Relaxed point defects in Hf2TiN3 (I4/mmm)

Each is one defect in a periodic cell, named by the atoms that it adds and removes. Nearby atoms may have rearranged, and its site needn't be the most stable one. Unless it was free, the lattice is the bulk crystal's, which may come from another functional.

One interstitial P atom (Hf24N36PTi12), relaxed in r2SCAN with the lattice free:
73
Lattice="-6.3402 6.3313 -0.0153 -1.5858 -7.8985 -6.7417 -6.3359 6.3028 13.5003" pbc="T T T"
Ti -1.706 -7.776 -6.722
P -6.377 -3.06 -6.662
N -4.762 -4.727 -4.453
N -1.61 -4.714 -4.48
N -7.953 -1.517 -4.412
N -4.751 -1.507 -4.414
Hf -6.339 -3.079 -4.315
N -3.206 -3.119 -2.228
N -9.535 0.033 -2.235
N -6.341 0.069 -2.218
N -3.213 0.065 -2.221
N -6.354 -3.125 -2.131
Hf -7.967 -1.533 -2.105
Hf -4.778 -1.51 -2.089
Hf -1.603 -1.544 -2.145
Hf -7.951 1.603 -2.149
Hf -4.78 1.714 -2.008
N -4.787 3.372 -0.712
Ti -3.216 -3.204 0.008
N -4.781 -1.633 0.035
N -1.691 -1.571 0.027
Ti -6.446 -0.016 0.035
Ti -3.096 -0.005 0.047
Ti -9.515 0.081 0.017
N -7.974 1.585 0.023
Ti -6.656 3.199 0.031
N -4.761 1.151 0.122
N -6.357 -3.136 2.232
Hf -4.754 -1.563 2.153
Hf -11.09 1.578 2.153
Hf -7.939 1.587 2.182
Hf -4.774 1.584 2.171
Hf -1.608 1.596 2.192
Hf -7.924 4.773 2.185
N -6.356 0.005 2.29
N -3.183 0.012 2.3
N -9.521 3.191 2.255
N -6.362 3.164 2.285
N -10.974 1.604 4.356
Hf -12.685 3.192 4.409
N -7.954 -1.547 4.472
N -7.928 1.596 4.51
N -4.775 1.592 4.515
N -11.089 4.782 4.466
N -7.939 4.766 4.51
Hf -9.525 0.019 4.612
Hf -6.338 0.004 4.626
Hf -9.528 3.201 4.608
Hf -6.364 3.183 4.602
Hf -3.181 3.161 4.615
Hf -9.522 6.344 4.617
N -9.504 0.055 6.79
N -6.333 0.075 6.786
Ti -10.854 1.616 6.792
Ti -7.882 1.617 6.755
Ti -4.81 1.692 6.752
N -9.451 3.217 6.771
N -6.373 3.166 6.759
N -3.19 3.171 6.764
Ti -7.871 4.728 6.764
Ti -4.795 4.663 6.76
Ti -11.049 4.854 6.763
N -6.366 6.322 6.772
N -9.505 6.384 6.772
Hf -9.538 3.2 8.939
Hf -6.38 3.164 8.917
Hf -12.683 6.34 8.929
Hf -6.387 6.344 8.904
Hf -9.54 6.351 8.921
N -7.957 4.766 9.019
N -11.117 7.928 9.043
N -7.942 7.912 9.013
N -12.842 9.502 11.096
